Relaxed structures: Fm-3m VH2(110) on I4/m Ti5Se4(100)

8 cells of VH2(110) on 3 of Ti5Se4(100), with [1-12] along [01-1]; the film is strained by +2.1% and +0.0% in the plane and −0.6% along its normal. The learned potential PET-MAD placed the film on the substrate, for up to three pairs of terminations. DFT then relaxed up to 6 Å on each side of the interface, with the rest of the substrate held and the rest of the film rigid, and the same atoms of each slab alone.

The interface (112 H, 36 Se, 45 Ti and 56 V atoms), relaxed in r2SCAN+rVV10:
249
Lattice="3.4847 9.658 0 -10.4541 0 0 0 0 38.4" pbc="T T F"
Se -8.715 4.248 6.604
Se -5.23 4.248 6.604
Se -1.746 4.248 6.604
Ti -6.974 5.902 7.527
Ti -3.489 5.902 7.527
Ti -0.004 5.902 7.527
Ti -6.973 3.107 8.133
Ti -3.488 3.107 8.133
Ti -0.003 3.107 8.133
Se -5.232 7.446 8.635
Se -1.747 7.446 8.635
Se 1.738 7.446 8.635
Ti -8.715 4.814 9.266
Ti -5.23 4.814 9.266
Ti -1.745 4.814 9.266
Se -8.716 2.139 9.768
Se -5.231 2.139 9.768
Se -1.746 2.139 9.768
Ti -6.974 6.719 10.462
Ti -3.489 6.719 10.462
Ti -0.005 6.719 10.462
Ti -6.973 3.562 11.095
Ti -3.488 3.562 11.095
Ti -0.003 3.562 11.095
Se -6.97 9.093 11.428
Se -3.486 9.093 11.428
Se -0.001 9.093 11.428
Se -5.232 5.388 11.862
Se -1.747 5.388 11.862
Se 1.737 5.388 11.862
Ti -8.711 1.233 12.177
Ti -5.227 1.233 12.177
Ti -1.742 1.233 12.177
Ti -5.227 7.787 12.805
Ti -1.742 7.787 12.805
Ti 1.742 7.787 12.805
Se -6.969 2.633 13.49
Se -3.485 2.633 13.49
Se 0 2.633 13.49
Ti -6.969 0 14.045
Ti -3.485 0 14.045
Ti 0 0 14.045
Se -6.969 7.025 14.6
Se -3.485 7.025 14.6
Se 0 7.025 14.6
Ti -8.712 1.871 15.284
Ti -5.227 1.871 15.284
Ti -1.742 1.871 15.284
Ti -5.227 8.408 15.897
Ti -1.736 8.382 15.935
Ti 1.742 8.414 15.894
Se -8.711 4.255 16.238
Se -1.759 4.249 16.269
Se -5.216 4.266 16.272
Se -6.967 0.552 16.663
Se -3.488 0.555 16.657
Se -0.003 0.565 16.658
Ti -6.976 6.082 16.973
Ti -3.445 6.111 17.029
Ti -0.025 6.101 17.018
Ti -6.953 2.916 17.675
Ti -3.524 2.923 17.716
Ti -0.004 2.957 17.66
Se -5.254 7.487 18.275
Se 1.766 7.5 18.269
Se -1.708 7.524 18.393
Ti -8.709 4.813 18.802
Ti -1.796 4.824 18.84
Ti -5.211 4.756 18.871
Se -8.78 2.187 19.472
Se -1.788 2.235 19.526
Se -5.171 2.149 19.58
Ti -6.955 6.552 19.933
Ti -3.626 6.752 20.051
Ti 0.284 6.89 20.183
Ti -6.979 3.378 20.844
Ti -0.167 3.563 20.903
Se -1.678 5.651 21.17
Ti -3.417 3.411 21.33
Se 1.793 5.216 21.269
Se -5.222 5.317 21.345
H -3.204 1.294 22.073
H 0.272 7.58 22.085
H -1.281 2.571 22.583
H -1.452 9.578 22.646
H -3.212 8.513 22.744
H 2.053 8.795 22.71
H -8.295 1.345 22.762
H -6.701 2.931 22.775
H -10.043 0.153 22.851
H -4.559 3.427 22.895
H 0.37 3.826 22.938
V -4.607 1.652 23.043
H -3.127 4.799 23.039
H -6.853 6.551 22.986
V -3.25 6.675 23.02
V 1.763 7.035 23.018
H -4.968 7.391 23.003
V 0.289 9.181 23.043
V 0.458 1.956 23.149
V -6.892 4.761 23.098
V -1.362 4.275 23.194
H -1.529 6.136 23.325
V -4.854 9.168 23.262
H -8.458 5.312 23.503
H -5.873 1.4 24.339
V -2.345 2.012 24.323
V -7.614 2.099 24.293
V -2.37 9.212 24.304
V 2.842 9.29 24.345
H -2.339 0.227 24.384
H -0.641 1.417 24.407
H -2.372 7.422 24.444
H -0.642 8.613 24.404
H -7.467 0.314 24.495
H -4.065 2.533 24.476
H -9.281 2.691 24.541
H -2.372 3.761 24.545
H -7.653 3.889 24.474
V -4.077 4.345 24.461
H -5.784 5.008 24.47
H -4.154 6.167 24.484
H 1.021 6.324 24.505
V -5.877 6.851 24.489
H -7.634 7.493 24.456
H -5.961 8.617 24.472
H -0.612 5.052 24.616
V -0.647 6.852 24.603
V 1.047 4.475 24.653
V -4.986 9.279 25.825
H -10.233 0.175 25.878
H -5.022 0.176 25.852
H -8.444 1.456 25.857
H -3.23 1.455 25.872
V -4.991 1.989 25.899
V 0.247 1.98 25.938
H -6.736 2.602 25.859
H -1.512 2.57 25.893
H -5.004 3.801 25.915
V -6.728 4.414 25.93
H -3.251 5.026 25.919
H -6.775 6.244 25.925
V -3.278 6.842 25.928
H -4.984 7.457 25.936
H -3.241 8.682 25.868
H 1.967 8.727 25.872
V 0.227 9.299 25.878
H 0.158 3.772 26.017
V -1.54 4.401 25.999
H -8.43 5.09 25.99
H -1.576 6.219 25.976
V 1.97 6.898 25.956
H 0.264 7.51 25.985
H -7.616 0.213 27.382
H -2.389 0.213 27.382
H -5.89 1.427 27.382
H -0.663 1.427 27.382
V -7.624 2.027 27.381
V -2.397 2.027 27.381
H -9.358 2.628 27.382
H -4.132 2.628 27.382
H -7.632 3.841 27.382
H -2.405 3.841 27.382
V -4.139 4.441 27.381
V 1.088 4.441 27.381
H -5.874 5.042 27.382
H -0.647 5.042 27.382
H -4.148 6.256 27.382
H 1.079 6.256 27.382
V -5.881 6.856 27.381
V -0.654 6.856 27.381
H -7.616 7.457 27.382
H -2.389 7.457 27.382
H -5.89 8.67 27.382
H -0.663 8.67 27.382
V -2.397 9.27 27.381
V 2.83 9.27 27.381
H -10.245 0.195 28.834
H -5.018 0.195 28.834
H -8.489 1.436 28.834
H -3.262 1.436 28.834
V -4.999 2.008 28.822
V 0.228 2.008 28.822
H -6.76 2.61 28.834
H -1.533 2.61 28.834
H -5.004 3.85 28.834
H 0.223 3.85 28.834
V -6.742 4.423 28.822
V -1.515 4.423 28.822
H -8.502 5.024 28.834
H -3.275 5.024 28.834
H -6.747 6.265 28.834
H -1.52 6.265 28.834
V -3.257 6.837 28.822
V 1.97 6.837 28.822
H -5.018 7.439 28.834
H 0.209 7.439 28.834
H -3.262 8.679 28.834
H 1.965 8.679 28.834
V -4.999 9.252 28.822
V 0.228 9.252 28.822
H -7.542 0.285 30.217
H -2.315 0.285 30.217
H -6.011 1.38 30.19
H -0.784 1.38 30.19
H -9.285 2.7 30.217
H -4.058 2.7 30.217
H -7.754 3.794 30.19
H -2.527 3.794 30.19
H -5.8 5.114 30.217
H -0.573 5.114 30.217
H -4.269 6.209 30.19
H 0.958 6.209 30.19
H -7.542 7.529 30.217
H -2.315 7.529 30.217
H -6.011 8.623 30.19
H -0.784 8.623 30.19
V -7.651 2.05 30.381
V -2.424 2.05 30.381
V -4.166 4.465 30.381
V 1.061 4.465 30.381
V -5.909 6.88 30.381
V -0.682 6.88 30.381
V -2.424 9.294 30.381
V 2.803 9.294 30.381
V -4.869 1.773 31.384
V 0.358 1.773 31.384
V -6.611 4.187 31.384
V -1.384 4.187 31.384
V -3.127 6.602 31.384
V 2.1 6.602 31.384
V -4.869 9.016 31.384
V 0.358 9.016 31.384
H -8.428 1.24 31.845
H -3.201 1.24 31.845
H -4.943 3.655 31.845
H 0.284 3.655 31.845
H -6.686 6.069 31.845
H -1.458 6.069 31.845
H -3.201 8.484 31.845
H 2.026 8.484 31.845
H -10.114 0.032 31.865
H -4.887 0.032 31.865
H -6.63 2.446 31.865
H -1.402 2.446 31.865
H -8.372 4.861 31.865
H -3.145 4.861 31.865
H -4.887 7.275 31.865
H 0.34 7.275 31.865

The strained slab of Fm-3m VH2(110) alone (112 H and 56 V atoms), relaxed in r2SCAN+rVV10:
168
Lattice="3.4847 9.658 0 -10.4541 0 0 0 0 22.4" pbc="T T F"
H -10.287 0.21 6.689
H -5.06 0.211 6.693
H -8.627 1.398 6.703
H -3.401 1.399 6.705
H -6.802 2.626 6.692
H -1.575 2.624 6.689
H -5.144 3.814 6.704
H 0.084 3.813 6.703
H -8.544 5.04 6.692
H -3.317 5.039 6.689
H -6.886 6.228 6.705
H -1.658 6.227 6.703
H -5.06 7.454 6.689
H 0.167 7.455 6.691
H -3.4 8.641 6.703
H 1.826 8.642 6.704
V -5.102 2.01 7.128
V 0.126 2.008 7.122
V -6.844 4.424 7.128
V -1.617 4.423 7.122
V -3.359 6.837 7.122
V 1.867 6.839 7.128
V -5.101 9.252 7.123
V 0.126 9.253 7.128
V -7.71 2.017 8.187
V -2.481 2.019 8.187
V -4.223 4.433 8.187
V 1.002 4.431 8.187
V -5.965 6.847 8.187
V -0.74 6.846 8.187
V -2.483 9.26 8.187
V 2.746 9.262 8.187
H -7.61 0.259 8.341
H -2.38 0.262 8.343
H -9.352 2.674 8.341
H -4.122 2.676 8.343
H -5.865 5.09 8.343
H -0.641 5.088 8.341
H -7.607 7.505 8.342
H -2.383 7.503 8.341
H -6.072 1.357 8.354
H -0.842 1.359 8.352
H -7.814 3.772 8.354
H -2.584 3.774 8.352
H -4.327 6.189 8.352
H 0.898 6.186 8.354
H -6.069 8.603 8.351
H -0.845 8.601 8.354
H -10.323 0.185 9.716
H -5.096 0.184 9.716
H -8.566 1.43 9.717
H -3.339 1.431 9.717
V -5.089 2.014 9.694
V 0.138 2.014 9.694
H -6.839 2.599 9.716
H -1.611 2.599 9.716
H -5.081 3.845 9.717
H 0.145 3.844 9.717
V -6.831 4.429 9.693
V -1.604 4.429 9.695
H -8.581 5.013 9.716
H -3.353 5.014 9.716
H -6.823 6.26 9.717
H -1.597 6.259 9.717
V -3.346 6.843 9.694
V 1.881 6.843 9.693
H -5.096 7.428 9.716
H 0.131 7.428 9.716
H -3.339 8.673 9.717
H 1.888 8.674 9.717
V -5.089 9.258 9.694
V 0.138 9.258 9.693
H -7.699 0.209 11.201
H -2.472 0.209 11.201
H -5.973 1.422 11.201
H -0.746 1.422 11.201
V -7.706 2.022 11.2
V -2.479 2.022 11.2
H -9.441 2.623 11.201
H -4.214 2.623 11.201
H -7.715 3.837 11.201
H -2.488 3.837 11.201
V -4.221 4.437 11.2
V 1.005 4.437 11.2
H -5.956 5.038 11.201
H -0.729 5.038 11.201
H -4.23 6.251 11.201
H 0.997 6.251 11.201
V -5.964 6.852 11.2
V -0.737 6.852 11.2
H -7.699 7.452 11.201
H -2.472 7.452 11.201
H -5.973 8.666 11.201
H -0.746 8.666 11.201
V -2.479 9.266 11.2
V 2.748 9.266 11.2
V -5.082 2.004 12.642
V 0.145 2.004 12.642
V -6.824 4.419 12.642
V -1.597 4.419 12.642
V -3.34 6.833 12.642
V 1.887 6.833 12.642
V -5.082 9.248 12.642
V 0.145 9.248 12.642
H -10.327 0.191 12.654
H -5.1 0.191 12.654
H -8.572 1.432 12.654
H -3.345 1.432 12.654
H -6.842 2.605 12.654
H -1.615 2.605 12.654
H -5.087 3.846 12.654
H 0.14 3.846 12.654
H -8.585 5.02 12.654
H -3.358 5.02 12.654
H -6.829 6.261 12.654
H -1.602 6.261 12.654
H -5.1 7.434 12.654
H 0.127 7.434 12.654
H -3.345 8.675 12.654
H 1.882 8.675 12.654
H -7.625 0.281 14.037
H -2.398 0.281 14.037
H -6.094 1.375 14.009
H -0.867 1.375 14.009
H -9.367 2.696 14.037
H -4.14 2.696 14.037
H -7.836 3.79 14.009
H -2.609 3.79 14.009
H -5.883 5.11 14.037
H -0.656 5.11 14.037
H -4.351 6.204 14.009
H 0.876 6.204 14.009
H -7.625 7.524 14.037
H -2.398 7.524 14.037
H -6.094 8.619 14.009
H -0.867 8.619 14.009
V -7.734 2.046 14.2
V -2.506 2.046 14.2
V -4.249 4.461 14.2
V 0.978 4.461 14.2
V -5.991 6.875 14.2
V -0.764 6.875 14.2
V -2.506 9.29 14.2
V 2.721 9.29 14.2
V -4.952 1.768 15.203
V 0.276 1.768 15.203
V -6.694 4.183 15.203
V -1.467 4.183 15.203
V -3.209 6.597 15.203
V 2.018 6.597 15.203
V -4.952 9.012 15.203
V 0.276 9.012 15.203
H -10.197 0.027 15.685
H -4.97 0.027 15.685
H -8.51 1.236 15.664
H -3.283 1.236 15.664
H -6.712 2.442 15.685
H -1.485 2.442 15.685
H -5.026 3.65 15.664
H 0.201 3.65 15.664
H -8.454 4.856 15.685
H -3.227 4.856 15.685
H -6.768 6.065 15.664
H -1.541 6.065 15.664
H -4.97 7.271 15.685
H 0.257 7.271 15.685
H -3.283 8.479 15.664
H 1.944 8.479 15.664
